Relaxed surfaces of TiCoGe (Pnma)

Miller indices refer to the conventional cell with roughly a = 6.2 Å, b = 3.8 Å, c = 7.0 Å. A slab's termination, or an adsorbate's site, needn't be the most stable one. Unless it was free, the lattice is the bulk crystal's, which may come from another functional.

A (101) slab (8 Co, 8 Ge and 8 Ti atoms), relaxed in RPBE:
24
Lattice="3.8302 0 0 0 9.4642 0 0 0 22.6773" pbc="T T F"
Ge 0.958 0.027 7.233
Ti 2.873 2.007 7.748
Ti 0.958 6.748 7.834
Ge 0.958 3.837 8.14
Co 2.873 5.101 8.22
Co 2.873 9.084 8.598
Co 0.958 1.496 9.203
Ge 2.873 6.924 9.673
Co 0.958 5.525 10.013
Ti 2.873 3.687 10.324
Ti 0.958 8.559 10.45
Ge 2.873 1.025 10.59
Ge 0.958 4.28 12.087
Ti 2.873 6.21 12.227
Ti 0.958 1.618 12.354
Co 2.873 9.244 12.665
Ge 0.958 7.846 13.005
Co 2.873 3.809 13.474
Co 0.958 5.686 14.079
Co 0.958 0.205 14.457
Ge 2.873 1.468 14.537
Ti 2.873 8.021 14.843
Ti 0.958 3.298 14.929
Ge 2.873 5.279 15.444

A (101) slab with H added as an adsorbate (16 Co, 16 Ge, 1 H and 16 Ti atoms), relaxed in RPBE with the first 24 atoms held:
49
Lattice="7.6605 0 0 0 9.4642 0 0 0 22.6773" pbc="T T F"
Ge 0.958 0.027 5.983
Ge 4.788 0.027 5.983
Ti 2.873 2.007 6.498
Ti 6.703 2.007 6.498
Ti 0.958 6.748 6.584
Ti 4.788 6.748 6.584
Ge 0.958 3.837 6.89
Ge 4.788 3.837 6.89
Co 2.873 5.101 6.97
Co 6.703 5.101 6.97
Co 2.873 9.084 7.348
Co 6.703 9.084 7.348
Co 0.958 1.496 7.953
Co 4.788 1.496 7.953
Ge 2.873 6.924 8.423
Ge 6.703 6.924 8.423
Co 0.958 5.525 8.763
Co 4.788 5.525 8.763
Ti 2.873 3.687 9.074
Ti 6.703 3.687 9.074
Ti 0.958 8.559 9.2
Ti 4.788 8.559 9.2
Ge 2.873 1.025 9.34
Ge 6.703 1.025 9.34
Ge 0.958 4.29 10.83
Ge 4.788 4.285 10.838
Ti 2.885 6.215 10.975
Ti 6.691 6.215 10.975
Ti 0.958 1.637 11.105
Ti 4.788 1.625 11.092
Co 2.859 9.243 11.43
Co 6.717 9.243 11.43
Ge 0.958 7.835 11.709
Ge 4.788 7.861 11.791
Co 2.869 3.808 12.219
Co 6.706 3.808 12.219
Co 0.958 5.684 12.819
Co 4.788 5.688 12.842
Co 4.788 0.236 13.216
Ge 2.858 1.477 13.226
Ge 6.718 1.477 13.226
Co 0.958 0.144 13.28
Ti 2.829 7.995 13.615
Ti 6.747 7.995 13.615
Ti 0.958 3.321 13.695
Ti 4.788 3.294 13.654
Ge 2.868 5.266 14.202
Ge 6.708 5.266 14.202
H 0.958 8.624 14.553

A (101) slab with N added as an adsorbate (16 Co, 16 Ge, 1 N and 16 Ti atoms), relaxed in RPBE with the first 24 atoms held:
49
Lattice="7.6605 0 0 0 9.4642 0 0 0 22.6773" pbc="T T F"
Ge 0.958 0.027 5.983
Ge 4.788 0.027 5.983
Ti 2.873 2.007 6.498
Ti 6.703 2.007 6.498
Ti 0.958 6.748 6.584
Ti 4.788 6.748 6.584
Ge 0.958 3.837 6.89
Ge 4.788 3.837 6.89
Co 2.873 5.101 6.97
Co 6.703 5.101 6.97
Co 2.873 9.084 7.348
Co 6.703 9.084 7.348
Co 0.958 1.496 7.953
Co 4.788 1.496 7.953
Ge 2.873 6.924 8.423
Ge 6.703 6.924 8.423
Co 0.958 5.525 8.763
Co 4.788 5.525 8.763
Ti 2.873 3.687 9.074
Ti 6.703 3.687 9.074
Ti 0.958 8.559 9.2
Ti 4.788 8.559 9.2
Ge 2.873 1.025 9.34
Ge 6.703 1.025 9.34
Ge 0.958 4.334 10.831
Ge 4.788 4.273 10.825
Ti 2.937 6.234 10.976
Ti 6.639 6.234 10.976
Ti 4.788 1.601 11.093
Ti 0.958 1.669 11.058
Co 2.866 9.233 11.417
Co 6.71 9.233 11.417
Ge 0.958 7.857 11.648
Ge 4.788 7.901 11.993
Co 2.871 3.82 12.197
Co 6.704 3.82 12.197
Co 0.958 5.715 12.846
Co 4.788 5.65 12.843
Ge 2.856 1.519 13.146
Ge 6.72 1.519 13.146
Co 0.958 0.276 13.206
Co 4.788 0.379 13.232
Ti 0.958 3.33 13.641
Ti 4.788 3.291 13.655
Ti 2.505 7.82 13.786
Ti 7.07 7.82 13.786
Ge 2.882 5.175 14.236
Ge 6.694 5.175 14.236
N 0.958 8.406 14.653

A (101) slab with N added as an adsorbate (16 Co, 16 Ge, 1 N and 16 Ti atoms), relaxed in RPBE with the first 24 atoms held:
49
Lattice="7.6605 0 0 0 9.4642 0 0 0 22.6773" pbc="T T F"
Ge 0.958 0.027 5.983
Ge 4.788 0.027 5.983
Ti 2.873 2.007 6.498
Ti 6.703 2.007 6.498
Ti 0.958 6.748 6.584
Ti 4.788 6.748 6.584
Ge 0.958 3.837 6.89
Ge 4.788 3.837 6.89
Co 2.873 5.101 6.97
Co 6.703 5.101 6.97
Co 2.873 9.084 7.348
Co 6.703 9.084 7.348
Co 0.958 1.496 7.953
Co 4.788 1.496 7.953
Ge 2.873 6.924 8.423
Ge 6.703 6.924 8.423
Co 0.958 5.525 8.763
Co 4.788 5.525 8.763
Ti 2.873 3.687 9.074
Ti 6.703 3.687 9.074
Ti 0.958 8.559 9.2
Ti 4.788 8.559 9.2
Ge 2.873 1.025 9.34
Ge 6.703 1.025 9.34
Ge 0.958 4.329 10.874
Ge 4.788 4.274 10.855
Ti 2.912 6.216 10.962
Ti 6.664 6.216 10.962
Ti 0.958 1.639 11.117
Ti 4.788 1.605 11.098
Co 2.868 9.235 11.418
Co 6.707 9.235 11.418
Ge 0.958 7.847 11.621
Ge 4.788 7.862 11.786
Co 2.856 3.816 12.24
Co 6.719 3.816 12.24
Co 4.788 5.679 12.896
Co 0.958 5.874 13.051
Co 0.958 0.143 13.245
Co 4.788 0.245 13.221
Ge 2.847 1.445 13.232
Ge 6.728 1.445 13.232
Ti 2.855 7.799 13.634
Ti 6.721 7.799 13.634
Ti 4.788 3.224 13.681
Ti 0.958 3.314 13.691
N 0.958 7.772 14.067
Ge 2.929 5.1 14.314
Ge 6.646 5.1 14.314

A (101) slab (16 Co, 16 Ge and 16 Ti atoms), relaxed in RPBE with the first 24 atoms held:
48
Lattice="7.6605 0 0 0 9.4642 0 0 0 22.6773" pbc="T T F"
Ge 0.958 0.027 5.983
Ge 4.788 0.027 5.983
Ti 2.873 2.007 6.498
Ti 6.703 2.007 6.498
Ti 0.958 6.748 6.584
Ti 4.788 6.748 6.584
Ge 0.958 3.837 6.89
Ge 4.788 3.837 6.89
Co 2.873 5.101 6.97
Co 6.703 5.101 6.97
Co 2.873 9.084 7.348
Co 6.703 9.084 7.348
Co 0.958 1.496 7.953
Co 4.788 1.496 7.953
Ge 2.873 6.924 8.423
Ge 6.703 6.924 8.423
Co 0.958 5.525 8.763
Co 4.788 5.525 8.763
Ti 2.873 3.687 9.074
Ti 6.703 3.687 9.074
Ti 0.958 8.559 9.2
Ti 4.788 8.559 9.2
Ge 2.873 1.025 9.34
Ge 6.703 1.025 9.34
Ge 0.958 4.281 10.837
Ge 4.788 4.282 10.837
Ti 2.873 6.211 10.977
Ti 6.703 6.211 10.977
Ti 0.958 1.62 11.1
Ti 4.788 1.619 11.1
Co 2.873 9.245 11.415
Co 6.703 9.245 11.415
Ge 0.958 7.847 11.756
Ge 4.788 7.846 11.756
Co 2.873 3.81 12.225
Co 6.703 3.81 12.225
Co 0.958 5.686 12.831
Co 4.788 5.686 12.83
Co 0.958 0.207 13.206
Co 4.788 0.206 13.207
Ge 2.873 1.47 13.284
Ge 6.703 1.47 13.284
Ti 2.872 8.026 13.595
Ti 6.704 8.026 13.595
Ti 0.958 3.3 13.679
Ti 4.788 3.3 13.681
Ge 2.872 5.281 14.195
Ge 6.703 5.281 14.195
